Relaxed structures: I4/mmm Ba4As2O(001) on F-43m InP(100)

5 cells of Ba4As2O(001) on 8 of InP(100), with [120] along [001]; the film is strained by +2.5% and +2.5% in the plane and −1.3% along its normal. The learned potential PET-MAD placed the film on the substrate, for up to three pairs of terminations. DFT then relaxed up to 6 Å on each side of the interface, with the rest of the substrate held and the rest of the film rigid, and the same atoms of each slab alone.

The interface (30 As, 60 Ba, 64 In, 15 O and 64 P atoms), relaxed in r2SCAN+rVV10:
233
Lattice="8.3241 8.3241 0 -8.3241 8.3241 0 0 0 60.48" pbc="T T F"
In -0.001 0.005 6.829
In -4.163 4.167 6.829
In 4.161 4.167 6.829
In -0.001 8.329 6.829
P 0.001 2.387 7.036
P 0.001 5.946 7.034
P -4.161 6.549 7.036
P 4.163 6.549 7.036
P -4.161 10.108 7.034
P 4.163 10.108 7.034
P 0.001 10.711 7.036
P 0.001 14.27 7.034
In -2.08 6.242 8.589
In 2.078 6.242 8.59
In -6.242 10.404 8.589
In -2.084 10.405 8.59
In 2.082 10.404 8.589
In 6.24 10.405 8.59
In -2.08 14.566 8.589
In 2.078 14.567 8.59
P -2.088 4.161 10.077
P 2.088 4.16 10.078
P -6.25 8.323 10.077
P -2.074 8.322 10.078
P 2.074 8.323 10.077
P 6.25 8.322 10.078
P -2.088 12.485 10.077
P 2.088 12.485 10.078
In 0 0 11.541
In -4.162 4.162 11.541
In 0 4.162 11.541
In 4.162 4.162 11.541
In -4.162 8.324 11.541
In 0 8.324 11.541
In 4.162 8.324 11.541
In 0 12.486 11.541
P 0 2.081 13.012
P -4.162 6.243 13.012
P 0 6.243 13.012
P 4.162 6.243 13.012
P -4.162 10.405 13.012
P 0 10.405 13.012
P 4.162 10.405 13.012
P 0 14.567 13.012
In -2.081 2.081 14.484
In 2.081 2.081 14.484
In -6.243 6.243 14.484
In -2.081 6.243 14.484
In 2.081 6.243 14.484
In 6.243 6.243 14.484
In -2.081 10.405 14.484
In 2.081 10.405 14.484
P -2.081 4.162 15.955
P 2.081 4.162 15.955
P -6.243 8.324 15.955
P -2.081 8.324 15.955
P 2.081 8.324 15.955
P 6.243 8.324 15.955
P -2.081 12.486 15.955
P 2.081 12.486 15.955
In 0 0 17.427
In -4.162 4.162 17.427
In 0 4.162 17.427
In 4.162 4.162 17.427
In -4.162 8.324 17.427
In 0 8.324 17.427
In 4.162 8.324 17.427
In 0 12.486 17.427
P 0 2.081 18.898
P -4.162 6.243 18.898
P 0 6.243 18.898
P 4.162 6.243 18.898
P -4.162 10.405 18.898
P 0 10.405 18.898
P 4.162 10.405 18.898
P 0 14.567 18.898
In -2.081 2.081 20.37
In 2.081 2.081 20.37
In -6.243 6.243 20.37
In -2.081 6.243 20.37
In 2.081 6.243 20.37
In 6.243 6.243 20.37
In -2.081 10.405 20.37
In 2.081 10.405 20.37
P -2.081 4.162 21.841
P 2.081 4.162 21.841
P -6.243 8.324 21.841
P -2.081 8.324 21.841
P 2.081 8.324 21.841
P 6.243 8.324 21.841
P -2.081 12.486 21.841
P 2.081 12.486 21.841
In 0 0 23.313
In -4.162 4.162 23.313
In 0 4.162 23.313
In 4.162 4.162 23.313
In -4.162 8.324 23.313
In 0 8.324 23.313
In 4.162 8.324 23.313
In 0 12.486 23.313
P -0.076 6.217 24.723
P 4.128 6.246 24.73
P -4.087 10.389 24.745
P 0.052 10.43 24.731
P -0.001 2.063 24.829
P -4.186 6.226 24.844
P 4.194 10.436 24.814
P -0.013 14.587 24.851
In 2.005 6.229 26.125
In -1.987 10.332 26.2
In -6.152 10.457 26.2
In 2.094 10.607 26.248
In -2.074 6.105 26.294
In 6.139 6.186 26.259
In -6.243 6.377 26.388
In 6.231 10.242 26.362
P 1.696 8.385 27.431
P 2.483 4.255 27.656
P -1.728 8.216 27.717
P -2.435 12.337 27.728
P -1.967 4.024 27.901
P -6.212 8.553 27.917
P 6.124 8.146 27.958
P 1.921 12.627 27.995
In 0.422 3.554 28.789
In 3.682 7.928 28.805
In -3.835 8.946 28.832
In -0.462 13.298 28.857
Ba 0.328 9.945 29.604
Ba -1.53 6.138 30.322
Ba -6.049 6.509 30.264
Ba 5.831 10.309 30.299
Ba 4.147 4.338 30.395
As 2.679 7.717 31.222
As -2.849 9.392 31.243
As 0.549 2.99 31.307
As -0.819 14.127 31.282
As -4.03 4.498 31.591
Ba -0.098 0.218 33.454
Ba 1.589 5.3 33.527
Ba 3.277 10.272 33.506
Ba 4.963 6.908 33.591
Ba -0.046 8.568 33.645
Ba -5.186 10.219 33.565
Ba -1.746 11.824 33.58
O 4.075 4.379 33.66
Ba -3.464 6.936 33.709
Ba 1.605 13.468 33.722
Ba -1.742 3.63 33.81
O 5.769 9.403 33.822
O -0.898 6.154 33.861
O -5.993 7.708 33.875
O 0.74 10.996 33.967
As 0.75 2.737 35.86
As -4.244 4.402 35.86
As 2.415 7.732 35.86
As -2.579 9.397 35.86
As -0.915 14.391 35.86
Ba 4.077 4.404 36.538
Ba -0.918 6.069 36.538
Ba -5.912 7.734 36.538
Ba 5.742 9.398 36.538
Ba 0.747 11.063 36.538
Ba 0.745 2.74 39.103
Ba -4.249 4.404 39.103
Ba 2.41 7.734 39.103
Ba -2.584 9.399 39.103
Ba -0.919 14.393 39.103
As 4.075 4.398 39.782
As -0.919 6.062 39.782
As -5.914 7.727 39.782
As 5.74 9.392 39.782
As 0.746 11.057 39.782
Ba -0.086 0.241 42.076
O 0.745 2.738 42.075
Ba -1.752 3.569 42.078
O -4.249 4.403 42.075
Ba 1.578 5.235 42.076
Ba -3.416 6.9 42.076
Ba 4.907 6.899 42.078
O 2.41 7.732 42.075
Ba -0.087 8.563 42.078
O -2.584 9.397 42.075
Ba -5.082 10.228 42.078
Ba 3.243 10.229 42.076
Ba -1.751 11.894 42.076
Ba 1.577 13.558 42.078
O -0.92 14.392 42.075
As 4.08 4.402 44.372
As -0.915 6.067 44.372
As -5.909 7.732 44.372
As 5.745 9.397 44.372
As 0.75 11.062 44.372
Ba 0.747 2.739 45.05
Ba -4.247 4.404 45.05
Ba 2.412 7.734 45.05
Ba -2.583 9.398 45.05
Ba -0.918 14.393 45.05
Ba 4.075 4.404 47.616
Ba -0.919 6.069 47.616
Ba -5.914 7.734 47.616
Ba 5.74 9.399 47.616
Ba 0.745 11.064 47.616
As 0.745 2.733 48.294
As -4.249 4.398 48.294
As 2.41 7.727 48.294
As -2.584 9.392 48.294
As -0.919 14.386 48.294
Ba -0.087 0.241 50.73
Ba -1.753 3.572 50.727
Ba 1.578 5.235 50.73
Ba -3.417 6.9 50.73
Ba 4.906 6.902 50.727
Ba -0.088 8.566 50.727
Ba -5.082 10.231 50.727
Ba 3.243 10.23 50.73
Ba -1.752 11.894 50.73
Ba 1.577 13.561 50.727
O 4.082 4.407 51.079
O -0.913 6.072 51.079
O -5.907 7.736 51.079
O 5.747 9.401 51.079
O 0.752 11.066 51.079
As 0.75 2.729 52.923
As -4.244 4.393 52.923
As 2.415 7.723 52.923
As -2.579 9.388 52.923
As -0.914 14.382 52.923
Ba 4.083 4.422 53.634
Ba -0.912 6.087 53.634
Ba -5.906 7.751 53.634
Ba 5.747 9.416 53.634
Ba 0.753 11.081 53.634

The strained slab of I4/mmm Ba4As2O(001) alone (30 As, 60 Ba and 15 O atoms), relaxed in r2SCAN+rVV10:
105
Lattice="8.3241 8.3241 0 -8.3241 8.3241 0 0 0 38.4" pbc="T T F"
Ba 4.065 4.417 7.703
Ba -0.908 6.084 7.709
Ba -5.896 7.717 7.707
Ba 5.774 9.407 7.7
Ba 0.74 11.084 7.704
As 0.742 2.729 8.362
As -4.251 4.402 8.363
As 2.407 7.712 8.362
As -2.581 9.383 8.363
As -0.912 14.382 8.361
O 4.077 4.401 10.249
O 5.747 9.395 10.244
O 0.748 11.062 10.25
O -0.915 6.066 10.26
O -5.909 7.727 10.258
Ba 3.244 10.225 10.544
Ba -0.083 0.235 10.561
Ba -1.753 3.57 10.563
Ba 1.577 5.227 10.568
Ba -3.413 6.895 10.568
Ba 4.907 6.901 10.556
Ba -0.083 8.564 10.562
Ba -5.08 10.225 10.555
Ba -1.755 11.889 10.559
Ba 1.578 13.556 10.572
As 0.748 2.731 12.986
As -4.246 4.396 12.986
As 2.413 7.726 12.986
As -2.581 9.39 12.986
As -0.916 14.385 12.986
Ba 4.075 4.398 13.665
Ba -0.919 6.063 13.665
Ba -5.914 7.727 13.665
Ba 5.74 9.392 13.665
Ba 0.745 11.057 13.665
Ba 0.744 2.734 16.23
Ba -4.251 4.398 16.23
Ba 2.408 7.728 16.23
Ba -2.586 9.393 16.23
Ba -0.921 14.387 16.23
As 4.073 4.391 16.908
As -0.921 6.056 16.908
As -5.916 7.721 16.908
As 5.738 9.386 16.908
As 0.744 11.051 16.908
Ba -0.088 0.234 19.203
O 0.743 2.732 19.202
Ba -1.754 3.563 19.204
O -4.251 4.397 19.202
Ba 1.577 5.229 19.203
Ba -3.418 6.894 19.203
Ba 4.905 6.892 19.204
O 2.408 7.726 19.202
Ba -0.089 8.557 19.204
O -2.586 9.391 19.202
Ba -5.084 10.222 19.204
Ba 3.241 10.223 19.203
Ba -1.753 11.888 19.203
Ba 1.576 13.552 19.204
O -0.921 14.386 19.202
As 4.078 4.396 21.499
As -0.916 6.061 21.499
As -5.911 7.726 21.499
As 5.743 9.39 21.499
As 0.748 11.055 21.499
Ba 0.745 2.733 22.177
Ba -4.249 4.398 22.177
Ba 2.41 7.727 22.177
Ba -2.584 9.392 22.177
Ba -0.919 14.387 22.177
Ba 4.073 4.398 24.742
Ba -0.921 6.063 24.742
Ba -5.916 7.728 24.742
Ba 5.738 9.393 24.742
Ba 0.744 11.058 24.742
As 0.744 2.727 25.421
As -4.251 4.391 25.421
As 2.409 7.721 25.421
As -2.586 9.386 25.421
As -0.921 14.38 25.421
Ba -0.089 0.235 27.857
Ba -1.755 3.566 27.853
Ba 1.576 5.229 27.857
Ba -3.418 6.894 27.857
Ba 4.905 6.896 27.853
Ba -0.09 8.56 27.853
Ba -5.084 10.225 27.853
Ba 3.241 10.223 27.857
Ba -1.754 11.888 27.857
Ba 1.575 13.555 27.853
O 4.08 4.4 28.205
O -0.914 6.065 28.205
O -5.909 7.73 28.205
O 5.745 9.395 28.205
O 0.75 11.06 28.205
As 0.749 2.723 30.05
As -4.246 4.387 30.05
As 2.413 7.717 30.05
As -2.581 9.382 30.05
As -0.916 14.376 30.05
Ba 4.081 4.416 30.761
Ba -0.914 6.08 30.761
Ba -5.908 7.745 30.761
Ba 5.746 9.41 30.761
Ba 0.751 11.075 30.761

The interface (30 As, 60 Ba, 64 In, 15 O and 64 P atoms), relaxed in r2SCAN+rVV10:
233
Lattice="8.3241 8.3241 0 -8.3241 8.3241 0 0 0 61.44" pbc="T T F"
P 0.004 6.188 6.795
P -4.158 10.35 6.795
P 4.166 10.35 6.795
P 0.004 14.512 6.795
In -1.606 6.25 8.617
In 1.602 6.253 8.628
In -5.768 10.411 8.617
In -2.56 10.415 8.628
In 2.556 10.412 8.617
In 5.764 10.415 8.628
In -1.606 14.574 8.617
In 1.603 14.577 8.628
P -2.086 4.17 10.029
P 2.081 4.167 10.026
P -6.248 8.332 10.029
P -2.081 8.329 10.026
P 2.076 8.332 10.029
P 6.243 8.329 10.026
P -2.086 12.494 10.029
P 2.081 12.491 10.026
In -0.003 0.025 11.524
In -0.002 4.137 11.52
In -4.165 4.187 11.524
In 4.159 4.187 11.524
In -4.164 8.3 11.52
In -0.003 8.349 11.524
In 4.16 8.3 11.52
In -0.002 12.461 11.52
P 0 2.081 12.989
P -4.162 6.243 12.989
P 0 6.243 12.989
P 4.162 6.243 12.989
P -4.162 10.405 12.989
P 0 10.405 12.989
P 4.162 10.405 12.989
P 0 14.567 12.989
In -2.081 2.081 14.46
In 2.081 2.081 14.46
In -6.243 6.243 14.46
In -2.081 6.243 14.46
In 2.081 6.243 14.46
In 6.243 6.243 14.46
In -2.081 10.405 14.46
In 2.081 10.405 14.46
P -2.081 4.162 15.932
P 2.081 4.162 15.932
P -6.243 8.324 15.932
P -2.081 8.324 15.932
P 2.081 8.324 15.932
P 6.243 8.324 15.932
P -2.081 12.486 15.932
P 2.081 12.486 15.932
In 0 0 17.403
In -4.162 4.162 17.403
In 0 4.162 17.403
In 4.162 4.162 17.403
In -4.162 8.324 17.403
In 0 8.324 17.403
In 4.162 8.324 17.403
In 0 12.486 17.403
P 0 2.081 18.875
P -4.162 6.243 18.875
P 0 6.243 18.875
P 4.162 6.243 18.875
P -4.162 10.405 18.875
P 0 10.405 18.875
P 4.162 10.405 18.875
P 0 14.567 18.875
In -2.081 2.081 20.346
In 2.081 2.081 20.346
In -6.243 6.243 20.346
In -2.081 6.243 20.346
In 2.081 6.243 20.346
In 6.243 6.243 20.346
In -2.081 10.405 20.346
In 2.081 10.405 20.346
P -2.081 4.162 21.817
P 2.081 4.162 21.817
P -6.243 8.324 21.817
P -2.081 8.324 21.817
P 2.081 8.324 21.817
P 6.243 8.324 21.817
P -2.081 12.486 21.817
P 2.081 12.486 21.817
In 0 0 23.289
In -4.162 4.162 23.289
In 0 4.162 23.289
In 4.162 4.162 23.289
In -4.162 8.324 23.289
In 0 8.324 23.289
In 4.162 8.324 23.289
In 0 12.486 23.289
P 0 2.081 24.761
P -4.162 6.243 24.761
P 0 6.243 24.761
P 4.162 6.243 24.761
P -4.162 10.405 24.761
P 0 10.405 24.761
P 4.162 10.405 24.761
P 0 14.567 24.761
In -2.072 6.103 26.198
In 2.087 6.165 26.238
In 2.074 10.364 26.173
In -2.105 10.526 26.208
In 2.077 14.505 26.161
In -2.005 2.031 26.328
In 2.072 2.092 26.285
In 6.225 6.261 26.314
P -2.195 8.317 27.499
P 2.06 8.318 27.645
P 2.115 12.439 27.602
P -6.286 8.143 27.813
P -2.342 12.481 27.783
P -1.918 4.154 27.852
P 1.921 4.161 27.861
P 6.403 8.305 27.921
In -4.055 7.396 28.868
In -0.168 8.14 28.929
In -0.072 12.54 28.885
In 4.187 12.023 29.048
In 4.102 8.86 29.082
In 3.857 5.29 29.228
In 0.154 15.463 29.436
In -0.04 5.238 29.477
Ba -6.014 10.17 30.201
P 0.154 10.364 30.397
P -4.082 5.882 30.843
Ba -1.695 2.103 31.023
P 4.368 7.885 31.406
Ba -2.085 13.694 31.609
P 0.907 4.261 31.759
Ba 2.162 12.151 31.848
Ba 1.221 7.679 31.899
As -2.124 5.544 32.029
As -7.842 7.858 32.032
As 3.221 4.081 32.108
As -0.74 10.694 32.541
As 3.997 9.652 32.791
Ba -5.029 6.776 34.077
Ba 1.623 1.741 34.423
Ba 3.455 6.621 34.474
Ba -1.746 8.187 34.481
O 0.86 7.472 34.64
Ba 6.584 8.397 34.56
O 2.489 12.576 34.588
Ba 0.009 4.951 34.695
Ba -3.316 11.506 34.664
O -2.449 14.079 34.694
Ba -3.294 3.479 34.767
Ba 0.016 13.39 34.827
O -4.197 9.064 34.92
O -0.815 2.461 34.999
Ba 1.639 9.973 34.957
As 2.503 4.163 36.873
As -2.491 5.828 36.873
As -7.486 7.493 36.873
As 4.168 9.157 36.873
As -0.827 10.822 36.873
Ba -0.829 2.5 37.552
Ba 5.83 5.829 37.552
Ba 0.835 7.494 37.552
Ba -4.159 9.159 37.552
Ba 2.5 12.489 37.552
Ba 2.498 4.165 40.117
Ba -2.496 5.83 40.117
Ba -7.491 7.495 40.117
Ba 4.163 9.16 40.117
Ba -0.831 10.825 40.117
As -0.831 2.494 40.796
As 0.834 7.488 40.796
As -4.161 9.153 40.796
As 2.498 12.482 40.796
As -2.496 14.147 40.796
Ba 1.667 1.666 43.09
Ba -3.328 3.331 43.09
O 2.498 4.164 43.089
Ba 0.001 4.994 43.092
O -2.496 5.828 43.089
Ba -4.994 6.659 43.092
Ba 3.331 6.661 43.09
O -7.491 7.493 43.089
Ba -1.663 8.325 43.09
Ba 6.66 8.324 43.092
O 4.163 9.158 43.089
Ba 1.665 9.989 43.092
O -0.831 10.823 43.089
Ba -3.329 11.654 43.092
Ba 0.002 13.32 43.09
As -0.826 2.498 45.386
As 0.838 7.492 45.386
As -4.156 9.157 45.386
As 2.503 12.487 45.386
As -2.491 14.152 45.386
Ba 2.5 4.165 46.064
Ba -2.494 5.829 46.064
Ba -7.489 7.494 46.064
Ba 4.165 9.159 46.064
Ba -0.829 10.824 46.064
Ba -0.831 2.5 48.629
Ba 5.828 5.83 48.629
Ba 0.834 7.495 48.629
Ba -4.161 9.16 48.629
Ba 2.498 12.489 48.629
As 2.498 4.158 49.308
As -2.496 5.823 49.308
As 4.163 9.153 49.308
As -0.831 10.818 49.308
As 0.834 15.812 49.308
Ba 1.666 1.666 51.744
Ba -3.328 3.331 51.744
Ba 0 4.997 51.74
Ba -4.994 6.662 51.74
Ba 3.331 6.661 51.744
Ba -1.664 8.325 51.744
Ba 6.659 8.327 51.74
Ba 1.665 9.992 51.74
Ba -3.33 11.657 51.74
Ba 0.001 13.32 51.744
O -0.824 2.503 52.093
O 0.84 7.497 52.093
O -4.154 9.162 52.093
O 2.505 12.492 52.093
O -2.489 14.156 52.093
As 2.503 4.154 53.937
As -2.491 5.819 53.937
As 4.168 9.149 53.937
As -0.826 10.813 53.937
As 0.839 15.808 53.937
Ba -0.824 2.518 54.648
Ba 5.836 5.847 54.648
Ba 0.841 7.512 54.648
Ba -4.153 9.177 54.648
Ba 2.506 12.507 54.648
